Relaxed surfaces of MgCo3C (Pm-3m)

Miller indices refer to the conventional cell with roughly a = 3.8 Å. A slab's termination, or an adsorbate's site, needn't be the most stable one. Unless it was free, the lattice is the bulk crystal's, which may come from another functional.

A (100) slab (4 C, 12 Co and 4 Mg atoms, net moment 2.3 μB), relaxed in RPBE with the first 10 atoms held:
20
Lattice="3.8181 0 0 0 3.8181 0 0 0 27.573" pbc="T T F"
C 1.909 1.909 5.817
Co 1.909 0 5.974
Co 0 1.909 5.974
Mg 0 0 7.817
Co 1.909 1.909 7.777
Co 1.909 0 9.697
Co 0 1.909 9.697
C 1.909 1.909 9.697
Mg 0 0 11.59
Co 1.909 1.909 11.59
Co 1.909 0 13.489
Co 0 1.909 13.489
C 1.909 1.909 13.496
Mg 0 0 15.392
Co 1.909 1.909 15.381
Co 1.909 0 17.305
Co 0 1.909 17.305
C 1.909 1.909 17.278
Co 1.909 1.909 19.083
Mg 0 0 19.361

A (100) slab with H added as an adsorbate (16 C, 48 Co, 1 H and 16 Mg atoms, net moment 9.2 μB), relaxed in RPBE with the first 40 atoms held:
81
Lattice="7.6362 0 0 0 7.6362 0 0 0 27.573" pbc="T T F"
Mg 0 0 5.723
Mg 3.818 0 5.723
Mg 0 3.818 5.723
Mg 3.818 3.818 5.723
Co 1.909 1.909 6
Co 5.727 1.909 6
Co 1.909 5.727 6
Co 5.727 5.727 6
Co 1.909 0 7.78
Co 5.727 0 7.78
Co 0 1.909 7.78
C 1.909 1.909 7.803
Co 3.818 1.909 7.78
C 5.727 1.909 7.803
Co 1.909 3.818 7.78
Co 5.727 3.818 7.78
Co 0 5.727 7.78
C 1.909 5.727 7.803
Co 3.818 5.727 7.78
C 5.727 5.727 7.803
Mg 0 0 9.697
Mg 3.818 0 9.697
Co 1.909 1.909 9.697
Co 5.727 1.909 9.697
Mg 0 3.818 9.697
Mg 3.818 3.818 9.697
Co 1.909 5.727 9.697
Co 5.727 5.727 9.697
Co 1.909 0 11.59
Co 5.727 0 11.59
Co 0 1.909 11.59
C 1.909 1.909 11.59
Co 3.818 1.909 11.59
C 5.727 1.909 11.59
Co 1.909 3.818 11.59
Co 5.727 3.818 11.59
Co 0 5.727 11.59
C 1.909 5.727 11.59
Co 3.818 5.727 11.59
C 5.727 5.727 11.59
Mg 0 0 13.479
Mg 3.818 0 13.477
Co 1.911 1.911 13.493
Co 5.726 1.911 13.493
Mg 0 3.818 13.477
Mg 3.818 3.818 13.481
Co 1.911 5.726 13.493
Co 5.726 5.726 13.493
Co 1.915 0 15.363
Co 5.721 0 15.363
Co 0 1.915 15.363
C 1.909 1.909 15.403
Co 3.818 1.908 15.373
C 5.727 1.909 15.403
Co 1.908 3.818 15.373
Co 5.728 3.818 15.373
Co 0 5.721 15.363
C 1.909 5.727 15.403
Co 3.818 5.728 15.373
C 5.727 5.727 15.403
Mg 0 0 17.216
Mg 3.818 0 17.274
Co 1.91 1.91 17.309
Co 5.727 1.91 17.309
Mg 0 3.818 17.274
Mg 3.818 3.818 17.276
Co 1.91 5.727 17.309
Co 5.727 5.727 17.309
Co 1.859 0 19.136
Co 5.777 0 19.136
Co 0 1.859 19.136
Co 3.818 1.887 19.114
Co 1.887 3.818 19.114
Co 5.749 3.818 19.114
Co 3.818 5.749 19.114
Co 0 5.777 19.136
C 1.918 1.918 19.273
C 5.718 1.918 19.273
C 1.918 5.718 19.273
C 5.718 5.718 19.273
H 0 0 19.453

A (100) slab with H added as an adsorbate (16 C, 48 Co, 1 H and 16 Mg atoms, net moment 8.8 μB), relaxed in RPBE with the first 40 atoms held:
81
Lattice="7.6362 0 0 0 7.6362 0 0 0 27.573" pbc="T T F"
C 1.909 1.909 5.817
C 5.727 1.909 5.817
C 1.909 5.727 5.817
C 5.727 5.727 5.817
Co 1.909 0 5.974
Co 5.727 0 5.974
Co 0 1.909 5.974
Co 3.818 1.909 5.974
Co 1.909 3.818 5.974
Co 5.727 3.818 5.974
Co 0 5.727 5.974
Co 3.818 5.727 5.974
Mg 0 0 7.817
Mg 3.818 0 7.817
Co 1.909 1.909 7.777
Co 5.727 1.909 7.777
Mg 0 3.818 7.817
Mg 3.818 3.818 7.817
Co 1.909 5.727 7.777
Co 5.727 5.727 7.777
Co 1.909 0 9.697
Co 5.727 0 9.697
Co 0 1.909 9.697
C 1.909 1.909 9.697
Co 3.818 1.909 9.697
C 5.727 1.909 9.697
Co 1.909 3.818 9.697
Co 5.727 3.818 9.697
Co 0 5.727 9.697
C 1.909 5.727 9.697
Co 3.818 5.727 9.697
C 5.727 5.727 9.697
Mg 0 0 11.59
Mg 3.818 0 11.59
Co 1.909 1.909 11.59
Co 5.727 1.909 11.59
Mg 0 3.818 11.59
Mg 3.818 3.818 11.59
Co 1.909 5.727 11.59
Co 5.727 5.727 11.59
Co 1.91 0 13.484
Co -0.001 1.909 13.484
C 1.909 1.909 13.492
Co 3.818 1.909 13.487
C 5.727 1.909 13.495
Co 1.91 3.818 13.484
Co 5.726 3.819 13.487
Co 0 5.727 13.487
C 1.91 5.727 13.494
Co 3.82 5.727 13.487
C 5.729 5.727 13.5
Co 5.726 7.635 13.487
Co 1.903 1.909 15.374
Co 5.723 1.909 15.377
Mg 3.823 3.823 15.39
Mg 7.633 3.82 15.385
Co 1.914 5.727 15.377
Co 5.726 5.727 15.387
Mg 3.823 7.631 15.39
Mg 7.633 7.634 15.385
Co 1.916 -0.001 17.285
Co 5.737 0 17.322
C 1.898 1.909 17.273
Co 3.803 1.909 17.278
C 5.723 1.909 17.272
Co 7.631 1.909 17.279
Co 1.916 3.819 17.285
Co 5.737 3.818 17.322
Co 0.008 5.727 17.3
C 1.922 5.727 17.27
Co 3.828 5.727 17.324
C 5.731 5.727 17.292
Co 1.975 1.909 19.111
Co 5.613 1.909 19.069
Co 1.836 5.727 19.074
Co 5.844 5.727 19.098
Mg 0.06 0.114 19.398
Mg 0.06 3.704 19.398
Mg 3.811 3.867 19.37
Mg 3.811 7.587 19.37
H 1.065 1.909 20.412

A (100) slab with H added as an adsorbate (16 C, 48 Co, 1 H and 16 Mg atoms, net moment 8.7 μB), relaxed in RPBE with the first 40 atoms held:
81
Lattice="7.6362 0 0 0 7.6362 0 0 0 27.573" pbc="T T F"
C 1.909 1.909 5.817
C 5.727 1.909 5.817
C 1.909 5.727 5.817
C 5.727 5.727 5.817
Co 1.909 0 5.974
Co 5.727 0 5.974
Co 0 1.909 5.974
Co 3.818 1.909 5.974
Co 1.909 3.818 5.974
Co 5.727 3.818 5.974
Co 0 5.727 5.974
Co 3.818 5.727 5.974
Mg 0 0 7.817
Mg 3.818 0 7.817
Co 1.909 1.909 7.777
Co 5.727 1.909 7.777
Mg 0 3.818 7.817
Mg 3.818 3.818 7.817
Co 1.909 5.727 7.777
Co 5.727 5.727 7.777
Co 1.909 0 9.697
Co 5.727 0 9.697
Co 0 1.909 9.697
C 1.909 1.909 9.697
Co 3.818 1.909 9.697
C 5.727 1.909 9.697
Co 1.909 3.818 9.697
Co 5.727 3.818 9.697
Co 0 5.727 9.697
C 1.909 5.727 9.697
Co 3.818 5.727 9.697
C 5.727 5.727 9.697
Mg 0 0 11.59
Mg 3.818 0 11.59
Co 1.909 1.909 11.59
Co 5.727 1.909 11.59
Mg 0 3.818 11.59
Mg 3.818 3.818 11.59
Co 1.909 5.727 11.59
Co 5.727 5.727 11.59
Co 1.915 -0.001 13.483
Co 5.721 -0.001 13.483
Co 0 1.909 13.476
C 1.909 1.909 13.496
Co 3.818 1.909 13.493
C 5.727 1.909 13.496
Co 1.915 3.819 13.483
Co 5.721 3.819 13.483
Co 0 5.727 13.5
C 1.91 5.727 13.496
Co 3.818 5.727 13.476
C 5.726 5.727 13.496
Mg 0 0.017 15.367
Co 1.903 1.909 15.379
Co 5.733 1.909 15.379
Mg 0 3.801 15.367
Mg 3.818 3.827 15.393
Co 1.936 5.727 15.38
Co 5.7 5.727 15.38
Mg 3.818 7.627 15.393
Co 0 5.727 17.163
Co 0 1.909 17.302
C 1.903 1.909 17.282
Co 3.818 1.909 17.256
C 5.733 1.909 17.282
Co 1.901 3.822 17.297
Co 5.735 3.822 17.297
C 1.912 5.727 17.29
C 5.724 5.727 17.29
Co 1.901 7.632 17.297
Co 5.735 7.632 17.297
Co 3.818 5.727 17.376
Co 2.066 1.909 19.081
Co 5.57 1.909 19.081
Co 1.584 5.727 19.107
Co 6.052 5.727 19.107
Mg 0 0.212 19.379
Mg 0 3.606 19.379
Mg 3.818 3.949 19.366
Mg 3.818 7.505 19.366
H 0 5.727 19.978
